Relaxed crystal structures

Co2VSn (Fm-3m), no spin, relaxed in r2SCAN:
{"group": "Fm-3m", "cell": {"a": 5.935}, "sites": [["Co", "8c", 0.25, 0.25, 0.25], ["V", "4a", 0, 0, 0], ["Sn", "4b", 0.5, 0.5, 0.5]]}
